Ti2CuAl3 (R-3m)

The starting structure is a guess, made by putting other elements into another crystal's structure, and relaxing or resizing it with learned potentials.

How was it computed?
The geometry is from r2SCAN (our DFT code, 500 eV cutoff) under symmetry constraints. Single-point runs followed with PBEsol+SOC (VASP). Values from the hybrid HSE06 (our DFT code) and PBEsol (our DFT code) follow a separate relaxation.

Computing times, on virtual CPUs of a shared AMD EPYC server
Method | k-points | One run
r2SCAN (our DFT code) | 9×9×9 | 68 s on 1 CPU
r2SCAN (VASP) | 9×9×9 | not given
PBEsol (our DFT code) | 9×9×9 | 36 s on 1 CPU
PBEsol+SOC (VASP) | 9×9×9 | not given
r2SCAN+D3(BJ) (our DFT code) | 9×9×9 | 43 s on 1 CPU
TM (VASP) | 9×9×9 | not given
HSE06 (our DFT code) | 7×7×7 | 51 s on 6 CPUs
PBEsol+DMFT (w2dynamics) | 8×8×8 | not given
One run is the wall time to compute the 6-atom cell from scratch, at fixed geometry with those k-points, plus any analysis of its bands, orbitals and charges, which differs between methods. DMFT's k-points and times are for primitive cells, which can have fewer atoms, and one run covers its bands and all the iterations of its loop.

r2SCAN tends to overstate a metal's moments. HSE06 tends to make a metal's bands too wide and its moments too large, so a GGA is often nearer to measurement. The density of states is a broadened average over interpolated bands, and can be 20% or more from the value at the Fermi level itself. The spins were started parallel, and another order may lie lower.

What does the calculation predict?
Property | Method and value
Formation energy (eV/atom) | r2SCAN gives −0.450, HSE06 gives −0.427, PBEsol gives −0.382
Spin moment per atom (μB) | r2SCAN gives 0.31, HSE06 gives 0.32, PBEsol gives 0.05, PBEsol+SOC gives 0.08
Volume per atom (Å³) | r2SCAN gives 15.12, HSE06 gives 15.18, PBEsol gives 14.88
Bulk modulus (GPa) | HSE06 gives 124, PBEsol gives 128
Density of states at E_F (states/eV per atom) | r2SCAN gives 0.45, HSE06 gives 0.23, PBEsol gives 0.95, PBEsol+SOC gives 0.97
Shear modulus (GPa) | HSE06 gives 88, PBEsol gives 97

It has no band gap in r2SCAN, and the states at the Fermi level are mainly Ti d. It has none in HSE06 either. The force field EAM disagrees on the shear modulus, giving 25 GPa. Dynamical mean-field theory (PBEsol+DMFT in w2dynamics; U = 3.7 eV and J = 0.57 eV on Ti d) describes the paramagnet at 600 K. Such results depend on U and J. The paramagnet is a Fermi liquid. It has a mass enhancement of 1.3 and no large unscreened d moment.

What is known of its stability?
At 0 K, r2SCAN finds no imaginary vibration at the zone centre.

Where are the atoms?
The crystal is trigonal (R-3m). Its primitive cell in POSCAR format:
Ti2CuAl3
1.0
-2.272 -3.5557 2.5755
-4.9435 0.0168 0
-2.272 -3.5557 -2.5755
Al Ti Cu
3 2 1
Direct
0 0 0.5
0.5 0 0
0 0.5 0
0.3788 0.3788 0.3788
0.6212 0.6212 0.6212
0 0 0